Relaxed structures: amorphous Ge49Sb20S31

A learned potential made each cell by melting and quenching, and DFT then relaxed it at 0 K.

A cell of the glass, with its volume free (49 Ge, 31 S and 20 Sb atoms), relaxed in r2SCAN+rVV10:
100
Lattice="13.6339 0 0 0 13.6339 0 0 0 13.6339" pbc="T T T"
Ge 2.283 4.951 0.032
Sb 2.904 0.73 0.203
S 13.616 4.438 0.232
S 0.393 9.508 0.292
S 11.315 7.275 0.399
Ge 2.777 9.619 0.467
Ge 6.622 3.373 0.553
S 7.015 1.141 0.908
Ge 12.905 11.398 1.124
Ge 13.084 2.398 1.28
Sb 10.009 11.14 1.267
Ge 10.569 2.02 1.419
Sb 9.061 4.334 1.407
Ge 13.447 7.456 1.398
Ge 5.167 13.198 1.377
S 3.619 5.739 1.672
Ge 1.083 12.991 1.977
Ge 4.868 3.941 2.284
S 2.785 11.369 2.278
Sb 8.107 7.318 2.423
Ge 3.251 2.074 2.544
Ge 7.535 10.981 2.786
Sb 10.95 13.424 2.865
Ge 10.045 9.161 3.127
Ge 6.084 8.902 3.248
S 2.181 7.994 3.415
S 8.171 3.337 3.542
Sb 11.855 4.646 3.484
Ge 12.402 8.434 3.485
Sb 0.746 2.876 3.66
Ge 1.994 10.082 4.04
Ge 4.296 7.26 4.122
S 13.391 10.405 4.197
Sb 6.47 13.09 4.171
Sb 0.137 0.198 4.509
Ge 4.274 1.009 4.497
Sb 6.168 4.845 4.464
S 8.936 10.478 4.689
Ge 10.128 3.211 4.92
Ge 9.568 0.688 5.082
Sb 12.694 6.587 5.418
S 2.517 5.457 5.695
Sb 6.956 8.956 5.819
Ge 2.533 13.544 5.8
Ge 3.166 11.198 5.913
Ge 5.183 2.748 6
Ge 5.672 11.31 6.041
S 10.394 6.852 6.261
Ge 1.42 3.609 6.412
S 4.361 8.064 6.362
Ge 12.542 1.225 6.827
Sb 7.42 1.415 6.837
S 10.765 13.436 6.855
Sb 9.55 4.719 7.061
Ge 1.349 8.221 7.158
Ge 13.228 11.027 7.338
Ge 3.994 5.94 7.43
S 13.545 4.69 7.83
S 2.046 10.519 7.778
Ge 11.73 3.358 7.928
Ge 6.64 12.633 7.925
S 9.48 9.714 8.009
Ge 2.646 0.383 8.248
S 12.871 8.809 8.196
Sb 3.336 2.966 8.283
Ge 0.219 0.466 8.849
S 7.334 3.065 8.967
Ge 8.95 11.844 8.96
S 2.468 7.159 9.068
S 13.241 12.007 9.536
Sb 4.837 13.371 9.806
Ge 5.431 2.408 10.015
Ge 9.425 8.976 10.09
S 11.395 3.104 10.173
Ge 5.922 9.467 10.175
Ge 1.745 3.42 10.466
Ge 1.271 5.846 10.562
Sb 6.086 6.13 10.599
S 12.737 6.558 10.65
Ge 13.439 8.914 10.555
Ge 13.339 2.019 10.677
S 7.964 10.587 10.871
Ge 11.234 12.128 10.878
S 7.809 0.415 10.961
Ge 8.477 2.615 11.103
Sb 8.913 6.585 11.323
S 11.263 9.757 11.309
Ge 4.79 11.2 11.596
Ge 5.515 3.833 12.004
S 2.689 11.114 12.249
Ge 3.166 3.07 12.445
S 2.205 6.797 12.402
Sb 5.461 8.058 12.617
S 13.108 12.45 12.615
Ge 11.582 5.472 12.692
Ge 12.775 1.012 12.856
S 10.474 1.312 12.883
Ge 8.256 13.173 13.06
Sb 8.189 8.476 13.425
S 6.113 11.685 13.414

A cell of the glass, with its volume free (49 Ge, 31 S and 20 Sb atoms), relaxed in r2SCAN+rVV10:
100
Lattice="13.5853 0 0 0 13.5853 0 0 0 13.5853" pbc="T T T"
Ge 3.434 3.232 0.141
Sb 13.188 11.898 0.077
Ge 8.864 5.378 0.383
Ge 2.002 8.822 0.481
Ge 7.289 13.563 0.681
Ge 5.397 7.597 0.839
Ge 11.03 8.526 0.777
Ge 12.298 0.703 0.957
S 0.435 2.128 1.399
Ge 6.824 2.253 1.434
Ge 3.231 5.289 1.453
Sb 2.683 1.159 1.656
S 10.761 10.611 1.688
Sb 9.282 3.135 1.761
S 7.831 8.583 1.847
Ge 4.711 10.926 1.921
Ge 9.488 7.038 2.127
S 5.243 5.563 2.32
Ge 0.817 11.36 2.503
Ge 6.821 12.036 2.501
S 1.347 5.519 2.627
Ge 8.709 10.438 2.758
Ge 1.535 9.062 2.913
Ge 3.009 12.352 2.877
Ge 11.745 0.439 3.42
Sb 4.184 8.839 3.496
Sb 12.853 7.757 3.733
S 11.922 4.231 3.895
S 9.568 0.426 4.002
Sb 5.988 2.64 4.035
Ge 3.321 2.001 4.117
Ge 9.668 4.277 4.333
Ge 12.84 12.012 4.282
Ge 9.637 6.746 4.683
Ge 12.666 2.335 4.836
Sb 6.37 13.367 4.818
Ge 1.658 5.382 4.889
Ge 11.775 9.864 5.043
Ge 9.345 10.243 5.084
S 7.353 6.87 5.162
S 3.766 5.993 5.251
Sb 3.492 13.17 5.349
Ge 1.471 3.025 5.368
S 0.141 6.75 5.782
Ge 7.471 8.92 6.034
Sb 5.058 10.132 6.018
S 0.373 12.816 6.095
Sb 9.174 12.734 6.177
Ge 9.717 3.297 6.639
S 11.659 2.096 6.892
Ge 6.181 3.505 7.185
S 12.267 9.808 7.244
S 8.106 1.946 7.388
Ge 4.55 5.844 7.434
S 1.792 9.039 7.426
Sb 11.973 12.215 7.512
Ge 2.331 2.837 7.69
Ge 3.879 8.291 7.708
S 4.403 1.933 7.765
S 9.77 5.079 8.059
Ge 7.34 9.355 8.472
S 2.65 4.911 8.632
S 9.172 10.658 8.664
S 3.096 12.042 8.732
Ge 5.454 11.251 8.861
S 6.437 13.276 8.89
Sb 0.714 1.323 9.237
S 12.798 5.065 9.362
Ge 1.822 10.092 9.465
Ge 6.999 4.081 9.621
Ge 9.41 4.098 10.108
S 3.695 8.666 10.088
Ge 0.636 6.585 10.248
Sb 3.209 0.38 10.338
Sb 10.67 1.719 10.26
Ge 7.759 7.947 10.443
Sb 12.592 9.133 10.555
Sb 11.94 12.097 10.604
Ge 12.885 3.207 10.673
S 6.391 6.097 10.74
Ge 3.716 4.665 10.89
Ge 9.365 11.225 10.928
Sb 7.868 13.559 10.882
S 5.647 2.771 10.975
Ge 5.018 10.32 11.198
Sb 10.093 8.382 11.802
S 2.225 3.138 11.85
Ge 10.285 5.612 11.92
S 6.718 9.169 12.114
S 6.037 12.932 12.485
S 0.274 6.224 12.656
Sb 2.147 12.797 12.748
Ge 10.453 1.746 13.1
Sb 12.282 4.347 13.097
Ge 6.571 5.792 13.132
Ge 13.303 8.511 13.106
Ge 5.781 3.486 13.162
Ge 3.603 10.646 13.279
S 3.223 6.954 13.408
S 9.411 13.277 13.53

A cell of the glass, with its volume free (49 Ge, 31 S and 20 Sb atoms), relaxed in r2SCAN+rVV10:
100
Lattice="13.5895 0 0 0 13.5895 0 0 0 13.5895" pbc="T T T"
S 8.839 0.531 0.03
Sb 2.977 0.28 0.1
Ge 5.785 3.89 0.212
Ge 3.478 2.91 0.435
Ge 5.37 6.32 0.423
S 10.023 3.976 0.604
Sb 2.789 10.087 0.597
Ge 0.084 4.464 0.908
S 8.847 7.431 0.944
S 13.572 2.218 1.167
S 12.085 9.04 1.179
Ge 1.145 12.132 1.197
Sb 10.623 11.123 1.324
Ge 6.176 10.672 1.77
Sb 1.782 7.7 1.862
Ge 8.481 9.552 1.955
Ge 8.42 1 2.205
Ge 7.117 3.131 2.188
Ge 4.394 7.373 2.38
S 3.106 2.975 2.679
S 10.575 1.109 2.907
S 0.358 5.039 3.085
S 4.922 0.078 3.335
S 8.006 4.815 3.255
Ge 5.131 2.336 3.426
S 5.269 9.196 3.354
Ge 7.027 12.747 3.4
Sb 11.696 5.961 3.563
Ge 0.658 11.747 3.658
S 8.764 8.46 3.886
S 4.591 5.799 4.044
Sb 11.965 10.313 4.135
Ge 1.631 8.186 4.474
Sb 2.638 10.581 4.983
Sb 0.467 0.411 5.065
Ge 10.618 1.789 5.062
Sb 6.946 6.126 5.31
Sb 12.739 7.886 5.474
S 8.428 2.102 5.606
Ge 11.526 4.145 5.559
Ge 3.243 6.769 5.701
Ge 8.58 9.812 5.725
Ge 7.412 0.029 5.874
Ge 5.02 2.706 5.873
Sb 5.838 10.437 6.031
Ge 11.688 13.479 6.214
S 2.832 2.633 6.38
Ge 10.798 11.098 6.372
Ge 2.03 4.705 6.663
S 9.069 7.783 6.651
Ge 5.292 7.842 6.796
S 5.552 0.78 6.927
S 13.384 4.256 6.974
S 5.877 4.489 6.957
Sb 0.613 10.751 6.999
S 10.081 4.838 7.109
Sb 1.77 13.276 7.645
S 8.475 12.745 7.718
Ge 8.669 3.142 7.926
S 1.746 8.774 8.172
Ge 11.666 9.761 8.413
Ge 6.895 11.251 8.356
Sb 12.657 0.468 8.689
S 10.341 1.733 9.037
Sb 9.686 7.966 9.045
Sb 2.106 5.506 9.179
Ge 13.519 7.562 9.206
Ge 5.257 7.962 9.25
Ge 7.418 9.199 9.648
Sb 3.394 9.848 9.843
Ge 11.876 11.752 9.898
S 5.742 12.533 9.952
Ge 4.532 5.792 10.303
S 3.739 1.947 10.415
S 7.196 2.392 10.58
Ge 9.885 3.333 10.592
Sb 11.94 5.081 10.626
Ge 0.197 1.621 10.897
Ge 0.794 3.975 10.896
Sb 2.253 13.533 10.856
S 9.963 12.329 10.972
Ge 5.567 0.977 11.247
Ge 6.324 4.3 11.399
S 8.047 5.84 11.362
S 13.587 11.482 11.41
S 0.267 7.833 11.526
S 10.657 8.768 11.614
Ge 2.292 8.629 11.96
Ge 7.36 9.726 12.01
Sb 5.13 11.151 12.014
Ge 3.503 6.498 12.443
Ge 9.628 10.642 12.44
Ge 10.244 2.187 12.787
Ge 7.247 7.385 12.845
Ge 12.527 1.242 12.99
Ge 2.003 4.594 12.973
Ge 11.65 5.232 13.254
Ge 12.714 12.355 13.369
Ge 10.945 7.614 13.523
Ge 5.633 13.336 13.541

A cell of the glass, with its volume free (49 Ge, 31 S and 20 Sb atoms), relaxed in r2SCAN+rVV10:
100
Lattice="13.6151 0 0 0 13.6151 0 0 0 13.6151" pbc="T T T"
Ge 13.226 1.107 0.093
Ge 11.665 11.526 0.114
S 7.606 6.454 0.245
Ge 1.74 9.945 0.23
Sb 10.625 0.378 0.339
Ge 10.073 9.693 0.331
Sb 4.331 11.152 0.376
Sb 3.6 0.329 0.698
Ge 2.974 5.38 0.762
S 8.106 2.591 0.899
Ge 13.53 3.402 0.887
Ge 10.962 7.484 0.973
Ge 5.57 6.032 1.174
Ge 2.663 7.804 1.279
S 4.896 8.23 1.358
Ge 6.8 11.588 1.521
S 11.464 4.094 1.582
Ge 1.083 13.533 1.65
S 13.098 7.423 1.743
Sb 13.573 11.073 1.937
Ge 8.923 6.648 2.166
Ge 8.627 10.106 2.231
S 3.197 3.928 2.476
S 3.358 10.968 2.706
Ge 1.152 3.267 2.964
Ge 10.362 0.111 3.062
S 5.95 5.276 3.283
Ge 8.127 4.661 3.439
S 7.918 8.328 3.353
S 6.5 12.789 3.416
S 2.394 7.449 3.522
Ge 4.191 13.1 3.553
Ge 11.652 4.562 3.796
Ge 1.185 1.015 3.932
Ge 9.731 11.461 3.929
Ge 13.576 7.469 4.021
Ge 4.052 9.065 4.105
Sb 8.49 1.673 4.188
Ge 12.306 0.936 4.401
S 0.217 4.855 4.354
S 10.893 6.579 4.518
Sb 11.92 10.334 4.923
Ge 10.681 2.755 5.132
Ge 4.475 2.946 5.248
S 2.323 10.121 5.455
Ge 8.944 5.792 5.596
Ge 3.841 11.925 5.722
Ge 12.687 12.67 5.923
Ge 8.414 11.484 6.088
S 5.005 0.925 6.248
S 6.001 4.369 6.547
Ge 8.577 0.3 6.619
S 2.436 3.493 6.647
Sb 1.687 13.163 6.593
S 9.743 3.986 6.829
Sb 4.689 6.54 6.759
Sb 5.915 10.677 7.003
Ge 8.818 7.522 7.545
Sb 10.093 9.913 7.564
Sb 12.603 6.074 7.67
Ge 6.549 1.027 7.912
Sb 2.472 9.104 7.883
S 13.215 2.114 7.983
Sb 13.188 8.877 8.085
Ge 2.006 1.715 8.197
Ge 12.211 13.6 8.164
S 10.124 0.824 8.315
Ge 2.968 5.015 8.274
Ge 6.807 3.487 8.649
Sb 6.33 7.938 8.716
Ge 1.791 11.63 8.812
Sb 10.182 5.854 9.225
Sb 6.293 12.344 9.313
S 4.425 3.733 9.57
Sb 0.707 5.397 9.879
Ge 13.486 12.653 10.097
Ge 13.296 2.85 10.207
Sb 9.549 11.353 10.219
Ge 3.754 12.145 10.174
S 7.071 6.112 10.314
Ge 2.836 8.471 10.586
Ge 12.724 8.992 10.73
S 11.192 3.121 10.921
Ge 10.186 0.946 11.03
S 8.002 1.7 11.131
Ge 5.21 5.253 11.097
Ge 10.684 7.619 11.116
S 4.319 10.121 11.211
Ge 11.995 11.217 11.296
Sb 3.354 0.848 11.48
Ge 0.688 0.936 11.47
S 3.646 6.652 11.822
Sb 8.597 9.149 11.784
S 0.946 8.465 12.066
Ge 8.146 4.004 12.641
S 5.682 3.856 12.716
S 11.146 6.171 12.776
S 1.253 4.575 13.091
Ge 6.803 1.134 13.206
S 7.92 12.681 13.5

A cell of the glass, with its volume free (49 Ge, 31 S and 20 Sb atoms), relaxed in r2SCAN+rVV10:
100
Lattice="13.5657 0 0 0 13.5657 0 0 0 13.5657" pbc="T T T"
Ge 5.13 0.972 0.099
S 0.226 7.764 0.055
Ge 12.684 11.652 0.601
S 9.577 13.315 0.561
Ge 2.768 0.569 0.835
Ge 3.333 5.616 0.931
Ge 11.678 0.353 1.057
Sb 11.281 9.328 1.254
S 0.662 3.602 1.412
Sb 7.108 7.749 1.421
S 11.162 5.759 1.509
S 6.919 11.613 1.671
Ge 3.228 11.912 1.699
Ge 6.393 1.857 2.042
Ge 1.05 8.589 2.013
Ge 1.01 11.029 2.063
S 3.118 7.64 2.215
Ge 8.026 13.515 2.189
Ge 12.123 3.615 2.482
Ge 4.674 3.855 2.468
Ge 1.532 1.871 2.569
Sb 8.775 5.401 2.573
Ge 4.992 9.261 2.557
S 5.784 5.595 3.454
Sb 12.839 0.546 3.561
S 5.022 0.629 3.619
Ge 4.783 11.801 3.649
S 9.304 3.031 3.699
Ge 1.637 5.679 3.924
Sb 10.178 9.829 3.896
S 13.525 7.932 3.952
Ge 0.52 11.799 4.318
Sb 2.846 3.163 4.454
Ge 9.799 7.12 4.474
S 13.066 4.487 4.577
Sb 8.814 13.354 4.697
S 5.228 8.611 4.845
Ge 12.638 9.877 4.951
Sb 7.459 10.852 5.434
Ge 6.392 0.726 5.456
Ge 11.326 5.487 5.64
Ge 5.217 6.349 5.652
Sb 2.891 12.011 5.72
Ge 10.134 3.277 5.774
Ge 2.978 8.767 5.796
S 2.701 6.376 5.856
Ge 11.985 1.444 6.025
S 8.17 6.968 6.086
Ge 2.751 1.11 6.205
Sb 6.209 3.273 6.197
S 11.116 12.979 6.628
Sb 5.69 12.361 7.194
Ge 0.545 1.355 7.305
S 9.042 10.416 7.404
S 12.402 6.085 7.497
Ge 12.598 9.735 7.469
Sb 8.5 2.203 7.555
Ge 4.273 2.342 7.813
Ge 8.899 8.221 7.816
S 4.246 8.74 7.813
S 1.06 9.017 8.148
Ge 11.259 7.864 8.296
S 2.944 4.104 8.436
Ge 12.167 12.007 8.362
Ge 2.99 10.595 8.631
S 0.571 13.045 8.628
Ge 1.162 2.875 9.127
Ge 7.332 13.382 9.161
Sb 9.194 4.125 9.511
Sb 6.592 5.312 9.562
Ge 5.333 1.227 9.749
S 12.951 4.025 9.954
Ge 7.846 7.655 9.983
Ge 3.962 7.594 10.151
S 10.937 12.221 10.239
Sb 11.411 1.108 10.302
S 6.51 9.447 10.425
S 3.649 13.427 10.405
S 11.548 7.998 10.534
S 1.679 6.597 10.566
Ge 0.86 8.875 10.69
Ge 2.112 1.42 10.875
S 3.114 9.633 10.882
Sb 8.741 1.771 11.17
Sb 7.63 11.533 11.253
Ge 9.67 7.361 11.707
Ge 5.181 2.604 11.83
S 3.007 3.229 12
Ge 6.525 4.653 12.171
S 0.305 11.831 12.217
Ge 12.947 4.229 12.251
Ge 0.986 0.364 12.701
Ge 12.532 1.757 12.735
Ge 10.577 5.19 12.833
Ge 1.373 5.925 12.793
Sb 5.252 6.808 13.007
Ge 5.877 12.201 13.241
Sb 8.853 9.381 13.293
Sb 8.569 3.472 13.51
S 4.136 10.803 13.525

A cell of the glass, with its volume free (49 Ge, 31 S and 20 Sb atoms), relaxed in r2SCAN+rVV10:
100
Lattice="13.509 0 0 0 13.509 0 0 0 13.509" pbc="T T T"
S 6.456 5.589 0.18
Sb 8.258 0.196 0.434
Ge 2.586 4.892 0.521
Sb 12.432 6.572 0.582
S 1.384 7.002 1.183
Ge 10.674 12.903 1.311
S 4.57 8.068 1.397
Sb 1.951 13.485 1.49
Ge 10.281 10.457 1.573
Ge 7.893 9.614 1.739
S 1.301 3.429 1.834
S 5.017 2.765 1.88
Ge 1.895 10.849 1.897
Ge 4.803 5.089 2.022
Ge 11.403 3.394 2.055
Ge 9.211 4.469 2.124
S 9.7 6.67 2.429
Sb 6.277 11.661 2.357
S 11.833 9.211 2.635
Ge 4.165 9.934 2.644
Ge 7.757 7.612 3.228
Sb 10.871 1.119 3.424
Ge 8.081 1.548 3.4
Ge 0.975 6.697 3.413
Ge 0.139 10.277 3.533
Ge 12.614 5.047 3.632
Sb 3.468 13.267 3.915
Ge 2.015 3.663 3.984
Ge 6.305 5.655 4.03
Sb 0.631 0.49 4.076
Ge 8.032 3.911 4.194
S 2.879 5.768 4.183
Sb 4.392 2.426 4.253
Ge 10.773 6.457 4.782
Ge 4.588 8.568 4.767
Ge 7.403 11.45 4.785
S 13.043 11.952 4.827
S 9.486 10.596 5.029
Ge 0.471 8.42 5.108
Ge 9.038 8.367 5.172
S 0.111 3.806 5.261
Ge 7.626 0.262 5.489
S 9.554 4.723 5.671
S 2.592 9.26 5.757
Ge 5.815 10.312 6.231
S 4.267 12.007 6.525
Sb 5.558 6.427 6.573
Ge 11.193 1.924 6.685
Ge 5.522 0.449 6.909
S 12.999 0.495 7.143
S 9.26 0.116 7.153
Ge 7.88 7.762 7.23
S 11.659 6.191 7.251
Sb 3.454 2.237 7.368
S 11.539 10.537 7.59
Ge 13.191 7.91 7.659
S 7.522 3.169 7.972
S 1.612 6.517 7.979
Ge 5.404 4.071 8.142
Sb 3.063 8.4 8.092
Ge 9.601 11.464 8.213
Ge 9.646 6.389 8.348
Sb 7.205 10.026 8.533
S 1.427 10.502 8.495
S 10.881 2.75 8.896
Ge 3.636 11.558 8.942
S 6.235 13.297 8.942
Sb 0.25 3.565 8.97
Ge 2.732 0.387 9.216
Ge 0.244 0.951 9.23
Ge 8.181 1.073 9.231
Ge 12.802 10.586 9.537
Ge 9.13 4.149 9.569
S 10.096 8.255 9.846
S 10.068 12.466 10.248
S 7.013 6.61 10.283
Ge 12.475 8.169 10.308
Ge 4.617 4.206 10.529
Ge 12.315 12.828 10.516
Ge 2.206 3.751 10.708
Ge 3.821 0.977 11.387
S 5.613 2.426 11.504
Sb 12.507 5.255 11.462
Ge 8.539 7.77 11.518
Sb 3.088 10.352 11.688
S 1.466 5.622 11.804
Ge 5.328 6.281 11.786
Sb 7.238 11.947 11.793
Sb 9.364 2.218 12.033
S 2.2 2.203 12.393
S 9.729 6.127 12.537
Ge 12.55 8.826 12.726
Ge 4.896 8.632 12.758
S 10.62 9.984 12.841
Ge 7.267 9.484 12.854
Sb 12.065 2.675 12.99
Sb 4.58 12.46 13.032
Ge 0.788 10.507 13.247
Sb 12.906 12.997 13.181
Ge 8.404 4.419 13.337
